Relaxed structures from a DFT study of an O vacancy in amorphous In-Ga-Zn oxide (In:Ga:Zn = 5:1:6)

They can include metastable forms and reference structures, such as a clean host or a free molecule. Learned potentials proposed many of the starting structures, and made any amorphous part.

A periodic cell (Ga6In30O89Zn36, charge +2), relaxed in r2SCAN:
161
Lattice="12.7773 0 0 0 12.7773 0 0 0 12.7773" pbc="T T T"
O 11.652 8.419 0.018
O 12.393 4.046 0.139
O 7.619 0.096 0.216
In 1.667 4.598 0.174
Zn 4.402 8.77 0.333
Zn 4.247 11.976 0.266
O 7.548 6.857 0.351
Zn 8.967 11.479 0.471
In 0.926 8.791 0.632
O 4.603 4.016 0.831
In 8.61 5.145 0.802
O 8.976 9.623 0.874
Zn 5.221 2.2 1.066
Zn 11.597 0.233 1.306
O 2.567 12.463 1.313
O 10.193 1.799 1.381
O 10.543 5.72 1.436
O 2.768 8.901 1.388
O 0.035 10.511 1.618
O 6.994 2.205 1.696
In 10.897 9.655 1.736
In 2.03 1.747 1.806
In 11.416 3.389 1.94
O 5.588 8.691 1.914
O 5.424 11.857 1.933
O 10.253 11.81 2.032
Zn 6.91 0.303 2.058
O 2.082 4.126 2.139
O 12.769 1.646 2.257
In 6.382 6.834 2.278
Ga 3.894 4.571 2.408
O 7.535 5.013 2.549
O 3.947 1.708 2.675
O 4.403 6.281 2.876
O 12.62 7.601 2.868
Zn 3.763 8.422 2.897
Zn 6.029 10.252 3.003
Ga 11.358 6.295 3.104
Zn 7.558 3.13 3.219
Zn 0.873 11.009 3.174
In 3.737 12.24 3.248
Zn 9.762 1.258 3.302
O 12.109 4.632 3.393
O 8.141 0.219 3.628
O 9.501 3.243 3.725
O 10.286 9.504 3.73
Zn 9.133 11.239 3.714
O 4.171 10.261 3.849
Zn 1.149 4.329 3.913
O 1.577 12.519 4.125
Zn 0.108 1.183 4.204
O 3.945 3.996 4.157
O 7.244 7.109 4.171
O 7.514 10.152 4.207
Zn 8.484 5.447 4.269
O 10.018 6.638 4.303
Zn 8.742 8.388 4.262
Ga 4.596 2.276 4.466
O 1.376 2.565 4.641
O 3.022 7.883 4.6
O 5.062 0.396 4.67
In 0.893 7.823 4.734
O 11.07 1.111 4.829
O 6.441 2.671 4.793
O 0.646 10.006 4.833
In 3.74 5.924 5.058
O 1.571 5.759 5.188
In 7.111 0.673 5.392
In 11.335 9.845 5.558
In 10.178 3.227 5.746
In 3.72 9.493 5.774
O 9.619 11.22 5.767
O 8.415 4.631 6.091
O 12.056 7.967 6.106
O 5.419 5.552 6.167
In 1.264 11.714 6.205
O 3.949 2.152 6.302
Ga 2.142 2.366 6.264
Zn 6.543 3.902 6.312
Zn 10.603 6.663 6.255
In 6.757 7.144 6.251
O 8.511 8.334 6.295
O 3.236 11.362 6.349
O 11.36 4.823 6.435
In 7.74 10.304 6.383
Zn 4.47 0.003 6.512
O 8.633 1.516 6.551
In 10.486 0.123 6.71
Zn 0.423 5.25 6.709
O 5.344 8.611 6.756
O 6.485 11.96 6.803
O 12.085 11.38 6.913
O 1.333 0.926 7.142
O 2.42 8.376 7.218
O 1.47 3.677 7.397
O 10.917 2.134 7.492
Zn 8.764 5.245 7.95
O 6.211 3.364 8.171
O 9.979 6.772 8.168
O 7.164 6.492 8.29
Zn 4.697 2.244 8.359
In 12.704 2.52 8.354
O 4.414 0.288 8.474
O 0.728 6.133 8.486
In 4.171 8.006 8.46
O 8.005 10.042 8.453
Ga 1.266 7.914 8.567
Zn 5.71 11.553 8.622
In 8.804 1.852 8.654
Zn 5.657 5.186 8.741
O 3.883 5.92 8.738
Zn 12.61 10.506 8.677
O 1.653 11.089 8.72
O 9.766 0.012 8.797
In 2.278 0.317 9.042
In 8.466 8.077 8.992
O 8.954 3.833 9.25
Zn 11.635 6.616 9.171
O 12.445 8.539 9.24
O 4.638 9.96 9.236
In 2.222 4.553 9.269
O 3.136 2.493 9.551
O 0.315 0.996 9.749
In 9.047 11.07 9.928
O 0.317 3.765 9.999
O 2.546 8.204 9.958
O 11.3 10.878 9.992
In 2.805 10.353 10.433
O 6.804 11.679 10.353
In 11.383 0.065 10.547
O 7.614 1.711 10.591
Zn 7.434 3.691 10.589
O 9.558 8.971 10.631
Zn 10.368 4.055 10.669
O 6.103 5.005 10.762
O 10.888 5.874 10.812
O 7.021 8.382 10.751
Zn 5.906 9.922 10.784
O 10.762 2.152 11.01
Zn 11.533 9.198 10.963
O 2.704 12.512 11.078
Zn 3.366 1.631 11.325
O 2.783 5.005 11.259
Ga 6.6 0.366 11.444
Zn 2.696 6.996 11.417
Zn 6.309 6.812 11.514
In 0.119 2.343 11.556
O 9.648 12.322 11.611
O 1.189 10.123 11.778
Zn 4.597 4.932 11.947
O 4.437 10.35 11.995
O 8.814 3.781 12.115
O 5.018 0.998 12.231
O 4.492 7.018 12.226
Zn 8.456 8.509 12.213
O 12.546 0.345 12.41
In 9.09 1.638 12.36
O 2.03 2.445 12.564
In 11.799 6.269 12.578
Zn 1.315 11.907 12.551
O 1.107 6.674 12.676

A periodic cell (Ga6In30O89Zn36, charge +2), relaxed in HSE06:
161
Lattice="12.7773 0 0 0 12.7773 0 0 0 12.7773" pbc="T T T"
O 11.664 8.423 0.01
O 12.415 4.041 0.109
O 7.654 0.139 0.225
In 1.673 4.597 0.165
Zn 4.402 8.76 0.343
Zn 4.279 11.966 0.27
O 7.558 6.854 0.372
Zn 8.992 11.5 0.462
In 0.931 8.803 0.601
O 4.574 4.008 0.824
In 8.621 5.154 0.815
O 9.003 9.638 0.847
Zn 5.21 2.2 1.06
Zn 11.6 0.241 1.301
O 2.588 12.46 1.305
O 10.202 1.826 1.395
O 10.555 5.717 1.415
O 2.757 8.849 1.374
O 0.034 10.469 1.633
In 10.896 9.662 1.734
In 2.041 1.731 1.778
O 6.945 2.201 1.757
In 11.48 3.373 1.885
O 5.581 8.672 1.936
O 5.441 11.854 1.944
O 10.268 11.809 2.02
Zn 6.927 0.306 2.077
O 2.073 4.132 2.123
O 0.018 1.638 2.239
In 6.385 6.829 2.3
Ga 3.882 4.563 2.404
O 7.544 5.022 2.549
O 3.923 1.698 2.685
O 4.411 6.262 2.876
O 12.616 7.548 2.894
Zn 3.748 8.416 2.895
Zn 6.018 10.238 3.023
Ga 11.344 6.262 3.104
Zn 0.892 10.978 3.175
In 3.754 12.246 3.239
Zn 9.756 1.302 3.332
Zn 7.522 3.148 3.252
O 12.084 4.592 3.371
O 8.153 0.226 3.656
O 10.295 9.509 3.726
Zn 9.144 11.247 3.72
O 9.443 3.24 3.802
O 4.144 10.266 3.848
Zn 1.133 4.324 3.903
O 3.935 3.989 4.148
O 1.575 12.507 4.114
Zn 0.11 1.187 4.191
O 7.242 7.108 4.181
O 7.523 10.16 4.211
Zn 8.48 5.449 4.29
O 10.012 6.633 4.298
Zn 8.741 8.395 4.28
Ga 4.585 2.272 4.473
O 2.997 7.872 4.594
O 5.064 0.396 4.667
O 1.352 2.572 4.658
In 0.873 7.803 4.729
O 11.079 1.09 4.83
O 6.417 2.67 4.832
O 0.651 9.989 4.833
In 3.725 5.918 5.034
O 1.565 5.748 5.184
In 7.112 0.692 5.404
In 11.352 9.85 5.543
In 10.152 3.246 5.78
In 3.68 9.48 5.763
O 9.645 11.214 5.775
O 8.399 4.643 6.12
O 5.395 5.581 6.141
O 12.043 7.976 6.093
In 1.259 11.725 6.174
O 3.926 2.139 6.291
Ga 2.128 2.362 6.265
Zn 6.515 3.932 6.33
Zn 10.605 6.661 6.256
In 6.722 7.168 6.25
O 8.465 8.351 6.305
O 3.212 11.341 6.348
O 11.359 4.826 6.423
In 7.766 10.332 6.378
Zn 4.46 12.752 6.495
O 8.635 1.507 6.581
In 10.498 0.128 6.698
Zn 0.426 5.239 6.717
O 5.287 8.598 6.746
O 6.496 11.964 6.791
O 12.102 11.381 6.895
O 1.333 0.916 7.143
O 2.398 8.376 7.224
O 1.465 3.665 7.407
O 10.931 2.138 7.487
Zn 8.731 5.265 7.972
O 6.165 3.398 8.181
O 9.957 6.786 8.171
Zn 4.675 2.243 8.338
O 7.143 6.523 8.288
In 12.715 2.498 8.352
In 4.141 8.014 8.449
O 8.021 10.064 8.446
O 4.408 0.284 8.452
O 0.721 6.127 8.493
Ga 1.26 7.902 8.577
Zn 5.713 11.563 8.625
In 8.851 1.85 8.667
Zn 12.62 10.512 8.672
O 1.664 11.086 8.747
O 9.799 0.015 8.789
Zn 5.643 5.209 8.776
O 3.867 5.937 8.759
In 2.283 0.302 9.031
In 8.449 8.098 8.977
Zn 11.618 6.628 9.169
O 12.444 8.54 9.235
O 4.642 9.951 9.239
O 8.959 3.828 9.252
In 2.217 4.545 9.271
O 3.128 2.486 9.546
O 0.316 0.986 9.744
In 9.069 11.078 9.911
O 0.326 3.741 9.982
O 2.539 8.209 9.957
O 11.312 10.889 9.992
In 2.82 10.351 10.432
O 6.814 11.687 10.359
In 11.395 0.062 10.552
O 7.642 1.711 10.588
Zn 7.441 3.685 10.593
O 9.55 8.986 10.605
Zn 10.363 4.062 10.682
O 6.119 5.006 10.784
O 10.911 5.873 10.824
O 7.031 8.384 10.758
Zn 5.912 9.926 10.775
Zn 11.514 9.195 10.946
O 10.777 2.153 11.018
O 2.719 12.515 11.057
Zn 3.379 1.62 11.313
O 2.777 4.996 11.255
Ga 6.634 0.373 11.449
Zn 2.703 6.986 11.404
In 0.14 2.337 11.533
Zn 6.324 6.817 11.534
O 9.65 12.331 11.589
O 1.223 10.136 11.783
Zn 4.595 4.945 11.949
O 4.447 10.338 11.999
O 8.814 3.781 12.14
O 5.041 0.991 12.223
O 4.496 7.016 12.213
Zn 8.463 8.515 12.205
O 12.552 0.351 12.401
In 9.122 1.649 12.355
Zn 1.342 11.929 12.522
O 2.032 2.438 12.555
In 11.812 6.284 12.578
O 1.105 6.668 12.669

A periodic cell (Ga6In30O89Zn36), relaxed in r2SCAN:
161
Lattice="12.7773 0 0 0 12.7773 0 0 0 12.7773" pbc="T T T"
O 1.181 6.659 0.054
Zn 5.152 8.672 0.078
O 12.562 4.057 0.174
In 1.925 4.566 0.166
O 7.615 0.156 0.257
Zn 4.28 12.017 0.358
Zn 9.044 11.584 0.601
O 7.727 6.945 0.667
O 4.34 4.152 0.792
In 0.93 8.732 0.771
O 9.139 9.699 0.821
In 8.53 5.089 0.857
Zn 5.112 2.392 1.081
O 10.113 1.956 1.335
O 10.532 5.543 1.399
O 2.597 12.535 1.381
Zn 11.787 12.676 1.42
O 12.583 10.7 1.649
O 6.89 2.324 1.68
In 10.934 9.389 1.819
In 2.013 1.82 1.913
In 11.47 3.356 1.899
O 5.575 8.785 1.957
O 5.404 11.951 2.026
Zn 6.865 0.426 2.069
O 2.055 4.162 2.216
O 10.115 12.091 2.224
O 12.74 1.566 2.252
In 6.423 6.896 2.354
Ga 3.834 4.752 2.532
O 4.411 6.447 2.58
O 1.938 8.931 2.561
O 3.936 1.876 2.746
O 7.496 4.993 2.654
O 12.282 7.65 2.7
Zn 3.785 8.357 2.884
Ga 11.225 6.194 3.066
Zn 5.988 10.329 3.063
Zn 1.085 10.744 3.103
Zn 9.768 1.157 3.201
Zn 7.536 3.097 3.267
In 3.701 12.292 3.322
O 12.075 4.599 3.407
O 8.017 0.268 3.676
O 9.436 3.105 3.78
O 10.213 9.527 3.763
Zn 9.08 11.275 3.79
O 4.143 10.281 3.874
Zn 1.117 4.315 3.97
O 1.567 12.433 4.078
Zn 0.069 1.079 4.189
O 7.479 10.155 4.241
O 3.938 4.237 4.314
O 9.936 6.593 4.288
O 7.212 7.139 4.3
Zn 8.71 8.402 4.312
Zn 8.376 5.44 4.366
In 0.987 7.873 4.422
Ga 4.499 2.434 4.542
O 1.378 2.486 4.564
O 4.932 0.497 4.749
O 3.196 7.708 4.758
O 11.06 1.038 4.883
O 6.364 2.736 4.854
O 0.576 9.99 4.854
O 1.431 5.795 5.188
In 7.016 0.736 5.421
In 11.305 9.768 5.574
In 10.125 3.111 5.744
In 3.523 5.82 5.816
In 3.799 9.436 5.792
O 9.548 11.171 5.82
O 12.133 7.873 5.888
Zn 10.749 6.539 6.125
In 1.204 11.648 6.129
O 8.441 4.617 6.16
Ga 1.991 2.294 6.266
O 3.811 2.275 6.338
Zn 6.626 3.88 6.419
O 11.33 4.685 6.413
O 5.573 5.604 6.427
In 6.793 7.241 6.398
O 8.614 8.389 6.38
In 7.556 10.313 6.411
O 3.165 11.268 6.414
Zn 4.349 12.741 6.517
O 8.555 1.503 6.605
In 10.437 0.04 6.744
Zn 0.35 5.255 6.718
O 5.653 8.978 6.696
O 6.414 12.046 6.83
O 12.047 11.287 6.966
O 1.273 0.802 7.117
O 1.201 3.552 7.356
O 2.704 8.302 7.354
O 10.807 2.059 7.533
O 3.445 5.264 7.921
Zn 8.874 5.289 7.974
O 10.244 6.713 8.055
O 6.143 3.339 8.244
Zn 4.542 2.308 8.318
O 4.306 0.357 8.434
In 12.546 2.475 8.421
Zn 5.27 5.137 8.528
O 0.76 6.141 8.471
O 7.464 6.692 8.479
O 8.026 10.098 8.484
Ga 1.384 7.91 8.587
In 8.932 8.228 8.638
Zn 5.677 11.749 8.643
In 8.806 1.828 8.695
In 4.423 8.187 8.653
Zn 12.582 10.468 8.737
O 1.613 11.032 8.894
O 9.769 12.755 8.862
In 2.207 0.269 9.056
O 8.951 3.84 9.23
Zn 11.77 6.545 9.239
O 12.499 8.511 9.245
In 2.08 4.428 9.252
O 4.614 10.229 9.303
O 2.993 2.417 9.567
O 0.262 0.969 9.782
O 0.201 3.749 10.026
O 2.561 8.252 10.014
In 8.993 11.089 10.022
Zn 6.274 7.069 10.148
O 11.262 10.802 10.088
O 6.819 11.842 10.345
Zn 7.306 3.783 10.421
O 5.968 5.136 10.52
In 11.371 0.02 10.617
O 7.585 1.79 10.598
O 9.41 8.898 10.623
In 2.838 10.369 10.566
Zn 10.292 4.093 10.695
Zn 5.917 10.16 10.784
O 10.946 5.875 10.851
O 10.748 2.18 11.02
Zn 11.386 9.077 10.979
O 2.824 5.072 11.131
O 2.682 12.524 11.117
Zn 3.345 1.623 11.339
O 6.655 8.523 11.382
Ga 6.589 0.478 11.507
Zn 2.623 7.056 11.461
In 0.096 2.343 11.62
O 9.622 12.351 11.658
O 8.681 3.864 12.039
Zn 4.747 5.283 12.009
O 1.439 10.099 12.106
O 4.466 10.393 12.132
O 4.997 1.07 12.28
Zn 8.37 8.451 12.335
O 12.543 0.317 12.441
In 9.071 1.724 12.35
O 4.263 7.087 12.405
O 2.03 2.411 12.607
In 11.89 6.17 12.633
Zn 1.377 11.975 12.616
O 11.711 8.337 12.757

A periodic cell (Ga6In30O89Zn36), relaxed in HSE06:
161
Lattice="12.7773 0 0 0 12.7773 0 0 0 12.7773" pbc="T T T"
O 12.587 4.054 0.14
O 1.184 6.651 0.053
Zn 5.159 8.66 0.083
In 1.937 4.556 0.159
O 7.647 0.197 0.265
Zn 4.299 12.006 0.365
Zn 9.082 11.606 0.601
O 7.748 6.949 0.693
O 4.323 4.146 0.794
In 0.942 8.721 0.758
O 9.188 9.715 0.807
In 8.554 5.098 0.86
Zn 5.088 2.381 1.078
O 10.048 2.083 1.366
O 10.554 5.56 1.364
O 2.608 12.53 1.382
Zn 11.824 12.629 1.435
O 6.829 2.311 1.737
O 12.57 10.684 1.665
In 11.528 3.357 1.842
In 10.95 9.349 1.822
In 2.013 1.801 1.895
O 5.569 8.76 1.972
O 5.41 11.944 2.035
Zn 6.875 0.419 2.086
O 12.747 1.562 2.234
O 2.05 4.162 2.203
O 10.113 12.163 2.223
In 6.435 6.885 2.367
Ga 3.826 4.742 2.534
O 1.931 8.901 2.546
O 7.517 4.994 2.642
O 4.436 6.421 2.611
O 12.273 7.643 2.702
O 3.903 1.863 2.76
Zn 3.778 8.326 2.89
Ga 11.223 6.181 3.046
Zn 5.971 10.309 3.077
Zn 1.105 10.72 3.094
Zn 9.749 1.207 3.215
Zn 7.495 3.111 3.292
In 3.712 12.294 3.32
O 12.07 4.586 3.365
O 8.014 0.274 3.706
O 10.218 9.543 3.75
Zn 9.09 11.293 3.79
O 9.368 3.111 3.868
O 4.122 10.285 3.878
Zn 1.107 4.312 3.96
O 1.565 12.429 4.063
Zn 0.057 1.094 4.18
O 7.486 10.162 4.238
O 3.917 4.226 4.314
O 9.942 6.595 4.264
O 7.222 7.131 4.302
Zn 8.71 8.414 4.317
Zn 8.397 5.431 4.368
In 0.972 7.869 4.423
Ga 4.482 2.424 4.551
O 1.351 2.491 4.579
O 4.93 0.493 4.749
O 3.165 7.707 4.77
O 0.582 9.984 4.845
O 11.057 1.04 4.896
O 6.335 2.736 4.893
O 1.417 5.792 5.183
In 7.015 0.753 5.439
In 11.316 9.787 5.549
In 10.102 3.125 5.784
In 3.504 5.811 5.809
In 3.787 9.428 5.792
O 9.565 11.17 5.821
O 12.117 7.895 5.865
Zn 10.743 6.555 6.112
In 1.2 11.656 6.094
O 8.42 4.639 6.183
Ga 1.972 2.284 6.268
O 3.784 2.255 6.33
Zn 6.602 3.91 6.437
O 11.318 4.701 6.389
O 5.544 5.641 6.422
In 6.777 7.256 6.389
O 8.588 8.396 6.377
In 7.559 10.322 6.398
O 3.141 11.25 6.408
Zn 4.345 12.709 6.508
O 8.548 1.494 6.643
In 10.437 0.043 6.736
Zn 0.346 5.236 6.723
O 5.647 8.991 6.667
O 6.418 12.046 6.822
O 12.061 11.289 6.945
O 1.274 0.786 7.121
O 1.175 3.529 7.358
O 2.712 8.304 7.37
O 10.817 2.062 7.535
O 3.414 5.214 7.891
Zn 8.867 5.309 7.988
O 10.234 6.74 8.048
Zn 4.519 2.309 8.297
O 6.103 3.373 8.258
O 4.304 0.351 8.42
In 12.558 2.433 8.424
Zn 5.233 5.169 8.531
O 0.761 6.138 8.473
O 7.467 6.718 8.474
O 8.061 10.122 8.462
Ga 1.397 7.9 8.599
In 8.919 8.244 8.622
In 8.841 1.823 8.712
In 4.426 8.197 8.655
Zn 12.591 10.474 8.727
Zn 5.683 11.758 8.651
O 1.622 11.028 8.928
O 9.798 12.761 8.86
In 2.216 0.249 9.05
O 8.955 3.835 9.225
In 2.07 4.41 9.247
Zn 11.764 6.564 9.219
O 12.513 8.515 9.237
O 4.621 10.228 9.312
O 2.981 2.4 9.562
O 0.262 0.945 9.787
O 0.213 3.711 10.01
O 2.561 8.252 10.025
In 9.015 11.097 10.004
Zn 6.281 7.075 10.149
O 11.276 10.813 10.087
Zn 7.291 3.779 10.392
O 6.833 11.841 10.355
O 5.969 5.144 10.533
In 11.378 0.014 10.635
O 7.608 1.789 10.593
O 9.408 8.91 10.6
In 2.846 10.359 10.572
Zn 10.274 4.098 10.706
O 10.979 5.865 10.843
Zn 5.918 10.163 10.793
O 10.761 2.18 11.046
Zn 11.379 9.082 10.969
O 2.812 5.058 11.124
O 2.693 12.517 11.106
Zn 3.354 1.607 11.33
O 6.661 8.527 11.396
Ga 6.621 0.483 11.511
Zn 2.637 7.04 11.458
In 0.116 2.331 11.602
O 9.621 12.353 11.641
O 8.668 3.875 12.043
Zn 4.746 5.284 12.013
O 1.471 10.095 12.128
O 4.471 10.384 12.135
O 5.015 1.059 12.267
Zn 8.375 8.462 12.346
O 12.55 0.314 12.444
In 9.089 1.746 12.358
O 4.249 7.074 12.442
O 2.032 2.4 12.604
In 11.911 6.174 12.613
Zn 1.399 11.979 12.597
O 11.735 8.334 12.748

A periodic cell (Ga6In30O89Zn36), relaxed in r2SCAN:
161
Lattice="12.7773 0 0 0 12.7773 0 0 0 12.7773" pbc="T T T"
In 1.854 4.766 0.042
O 1.059 6.677 0.047
Zn 5.094 8.682 0.082
In 11.773 6.304 0.167
O 7.596 0.108 0.276
O 12.538 4.08 0.292
Zn 4.26 12.021 0.339
In 1.045 8.727 0.501
Zn 9.08 11.57 0.6
O 7.743 6.928 0.724
O 4.477 4.075 0.784
In 8.399 4.997 0.917
O 9.111 9.694 0.869
Zn 5.192 2.323 1.084
O 10.181 1.857 1.33
O 2.616 12.675 1.31
O 10.375 5.295 1.537
Zn 11.797 12.695 1.467
O 6.953 2.295 1.732
O 12.559 10.784 1.703
In 2.015 1.979 1.826
In 10.98 9.36 1.765
In 11.432 3.334 1.984
O 5.503 8.791 1.977
Zn 6.912 0.392 2.096
O 2.081 4.226 2.141
O 5.362 11.948 2.073
O 11.929 7.461 2.227
O 2.126 9.124 2.221
O 0.014 1.557 2.298
O 10.082 12.088 2.253
Ga 3.887 4.682 2.441
In 6.459 6.949 2.408
O 4.462 6.379 2.471
Zn 3.578 8.031 2.662
O 3.939 1.88 2.769
O 7.416 4.981 2.755
Zn 6.072 10.335 2.962
Ga 11.129 6.121 3.134
Zn 1.121 10.617 3.083
Zn 9.78 1.103 3.237
Zn 7.535 3.078 3.348
In 3.655 12.471 3.266
O 12.078 4.585 3.511
O 7.986 0.234 3.727
O 9.457 3.038 3.79
O 10.264 9.482 3.759
Zn 9.115 11.231 3.777
Zn 1.151 4.339 3.939
O 1.673 12.277 4.14
Zn 0.188 0.993 4.218
O 4.021 4.245 4.216
O 7.505 10.129 4.225
Zn 8.307 5.451 4.449
O 9.932 6.535 4.434
O 7.211 7.175 4.359
Zn 8.784 8.358 4.36
O 1.419 2.498 4.576
Ga 4.482 2.454 4.602
O 3.372 7.72 4.777
O 4.791 0.5 4.887
O 11.136 1.009 4.902
O 6.352 2.711 4.918
In 4.382 9.657 4.931
O 0.668 9.872 4.866
O 1.521 5.718 5.311
In 1.297 7.891 5.315
In 6.97 0.717 5.459
In 11.353 9.761 5.537
In 10.136 3.088 5.752
In 3.637 5.643 5.788
O 9.587 11.167 5.809
O 12.072 7.857 6.009
O 8.456 4.577 6.206
Ga 1.997 2.271 6.293
Zn 10.779 6.452 6.255
In 1.415 11.376 6.268
O 3.794 2.602 6.353
O 8.639 8.383 6.412
In 7.648 10.322 6.418
Zn 6.643 3.843 6.519
O 5.632 5.582 6.459
In 6.792 7.259 6.485
O 3.392 10.706 6.473
O 8.512 1.495 6.618
O 11.359 4.6 6.563
O 5.622 8.987 6.578
Zn 4.303 12.421 6.554
In 10.509 0.014 6.747
Zn 0.411 5.127 6.797
O 6.413 11.984 6.82
O 1.668 0.587 6.946
O 12.114 11.248 6.917
O 2.093 8.284 7.218
O 10.758 2.035 7.536
O 1.1 3.375 7.47
O 3.348 5.122 7.822
Zn 8.822 5.276 8.034
In 3.972 8.865 8.009
Zn 4.522 2.358 8.234
O 10.243 6.635 8.171
O 4.317 0.393 8.335
O 6.112 3.435 8.361
O 7.501 6.751 8.511
O 8.05 10.096 8.483
In 12.258 2.746 8.619
Zn 5.139 5.295 8.571
O 0.637 6.049 8.586
In 8.799 1.812 8.697
Ga 1.14 7.837 8.713
In 9.012 8.246 8.652
Zn 12.581 10.476 8.732
O 1.623 11.107 8.725
Zn 5.756 11.905 8.693
O 9.763 12.746 8.847
In 2.154 0.401 9.027
O 4.77 7.23 9.123
O 8.933 3.824 9.272
In 2.084 4.364 9.271
O 12.287 8.505 9.256
O 4.605 10.38 9.281
Zn 11.682 6.399 9.468
O 3.024 2.413 9.567
O 0.2 1.075 9.687
O 2.437 8.46 9.874
In 8.999 11.106 10.03
O 11.266 10.87 10.055
O 0.203 3.865 10.179
Zn 6.421 7.085 10.196
Zn 7.159 3.707 10.306
O 6.828 11.81 10.367
In 2.807 10.486 10.53
In 11.384 0.073 10.603
O 7.559 1.744 10.575
O 6.022 5.184 10.625
O 9.366 8.96 10.647
Zn 3.431 7.046 10.669
Zn 5.881 10.114 10.73
Zn 10.113 4.168 10.864
Zn 11.354 9.141 10.941
O 10.717 2.235 10.987
O 2.932 5.126 11.042
O 10.839 5.902 11.111
O 2.642 12.607 11.054
Zn 3.351 1.678 11.355
O 6.631 8.542 11.436
Ga 6.594 0.451 11.521
In 0.025 2.426 11.724
O 9.635 12.381 11.668
O 1.342 10.269 11.977
O 8.555 3.78 12.1
Zn 4.821 5.295 12.113
O 4.435 10.412 12.102
O 4.998 1.043 12.284
O 12.521 0.398 12.441
In 9.069 1.701 12.376
O 4.188 7.1 12.416
Zn 8.358 8.453 12.373
O 2.04 2.556 12.545
Zn 1.358 12.078 12.621
O 11.75 8.493 12.653

A periodic cell (Ga6In30O89Zn36), relaxed in HSE06:
161
Lattice="12.7773 0 0 0 12.7773 0 0 0 12.7773" pbc="T T T"
In 1.853 4.737 0.007
O 1.054 6.64 0.007
In 11.773 6.326 0.144
Zn 5.09 8.688 0.07
O 12.547 4.056 0.209
O 7.628 0.139 0.285
In 1.097 8.678 0.435
Zn 4.304 12.021 0.352
Zn 9.092 11.568 0.582
O 4.42 4.045 0.802
O 7.788 6.976 0.773
O 9.178 9.697 0.829
In 8.418 5.052 0.858
Zn 5.202 2.321 1.078
O 2.648 12.675 1.288
O 10.203 1.878 1.409
O 10.4 5.293 1.501
Zn 11.792 12.706 1.479
In 11.018 9.364 1.748
O 12.548 10.82 1.713
In 2.037 1.967 1.767
O 6.927 2.262 1.779
In 11.509 3.344 1.907
O 5.497 8.772 1.971
Zn 6.964 0.376 2.149
O 2.039 4.213 2.103
O 5.389 11.947 2.098
O 11.917 7.454 2.192
O 2.129 9.085 2.161
O 10.047 12.108 2.233
O 0.058 1.559 2.262
Ga 3.834 4.671 2.44
In 6.458 6.944 2.398
O 4.479 6.343 2.496
Zn 3.596 8.02 2.649
O 7.458 4.989 2.708
O 3.912 1.884 2.771
Zn 6.03 10.304 3.015
Zn 1.154 10.574 3.036
Ga 11.132 6.11 3.101
Zn 9.83 1.113 3.325
In 3.688 12.505 3.252
Zn 7.51 3.104 3.353
O 12.069 4.567 3.466
O 10.294 9.489 3.745
O 8.01 0.257 3.824
Zn 9.155 11.253 3.793
Zn 1.135 4.304 3.935
O 9.382 2.988 3.968
O 1.743 12.228 4.101
Zn 0.233 0.953 4.17
O 3.891 4.228 4.213
O 7.539 10.144 4.228
O 7.214 7.201 4.325
Zn 8.314 5.504 4.397
O 9.963 6.54 4.419
Zn 8.785 8.392 4.351
O 1.406 2.471 4.583
Ga 4.45 2.469 4.607
O 11.217 0.733 4.834
O 3.331 7.699 4.758
O 0.691 9.843 4.833
O 4.799 0.519 4.882
O 6.29 2.772 4.897
In 4.385 9.607 4.982
O 1.456 5.724 5.288
In 1.288 7.881 5.348
In 6.954 0.808 5.495
In 11.391 9.75 5.497
In 3.591 5.67 5.723
O 9.642 11.148 5.846
In 9.923 3.256 5.905
O 12.072 7.87 6.03
O 8.383 4.8 6.244
In 1.458 11.363 6.196
Ga 1.984 2.25 6.291
Zn 10.745 6.492 6.277
O 3.778 2.57 6.368
O 5.583 5.579 6.402
In 6.802 7.213 6.449
O 8.596 8.387 6.409
In 7.684 10.348 6.394
O 3.406 10.731 6.45
Zn 4.316 12.438 6.547
Zn 6.702 3.767 6.608
O 5.574 8.894 6.619
O 11.306 4.624 6.664
In 10.706 12.706 6.737
O 8.08 1.995 6.817
Zn 0.397 5.127 6.807
O 6.47 12.012 6.801
O 1.662 0.557 6.927
O 12.202 11.179 6.91
O 2.126 8.273 7.233
O 10.694 1.978 7.418
O 1.05 3.346 7.437
O 3.207 5.167 7.734
Zn 8.801 5.337 8.133
In 4.006 8.772 8.079
Zn 4.502 2.357 8.25
O 10.208 6.714 8.192
O 4.346 0.391 8.337
Zn 5.024 5.352 8.391
In 12.203 2.698 8.533
O 5.969 3.606 8.484
O 7.458 6.779 8.526
O 8.018 10.129 8.464
O 0.619 6.05 8.601
In 8.935 8.28 8.648
Ga 1.174 7.815 8.727
Zn 5.774 11.877 8.672
In 8.802 1.79 8.76
Zn 12.643 10.45 8.751
O 1.668 11.092 8.759
O 9.746 12.731 8.751
In 2.142 0.38 9.004
In 2.043 4.343 9.241
O 4.764 7.114 9.206
O 8.945 3.824 9.283
O 12.346 8.506 9.292
O 4.637 10.338 9.271
O 2.974 2.394 9.539
Zn 11.662 6.449 9.46
O 0.146 1.028 9.585
O 2.488 8.44 9.872
O 11.267 10.882 10.011
In 9.008 11.126 9.985
O 0.155 3.8 10.094
Zn 7.121 3.725 10.294
Zn 6.432 6.997 10.265
O 6.845 11.828 10.366
In 2.842 10.492 10.52
In 11.399 0.051 10.616
O 7.557 1.768 10.573
O 9.349 8.999 10.614
Zn 3.395 6.99 10.72
Zn 5.912 10.129 10.735
Zn 10.129 4.151 10.88
Zn 11.331 9.158 10.93
O 10.718 2.184 10.972
O 2.922 5.079 11.01
O 2.632 12.608 11.024
O 6.336 5.239 11.075
O 10.85 5.901 11.107
Zn 3.361 1.655 11.328
O 6.62 8.54 11.443
Ga 6.629 0.469 11.525
O 9.629 12.382 11.629
In 0.038 2.406 11.656
O 1.397 10.253 11.974
O 4.458 10.429 12.089
O 8.678 3.723 12.178
Zn 4.867 5.349 12.24
O 5.018 1.041 12.268
O 12.535 0.397 12.416
In 9.12 1.686 12.431
Zn 8.348 8.481 12.371
O 2.031 2.537 12.5
O 4.115 7.112 12.478
O 11.796 8.507 12.63
Zn 1.375 12.065 12.611
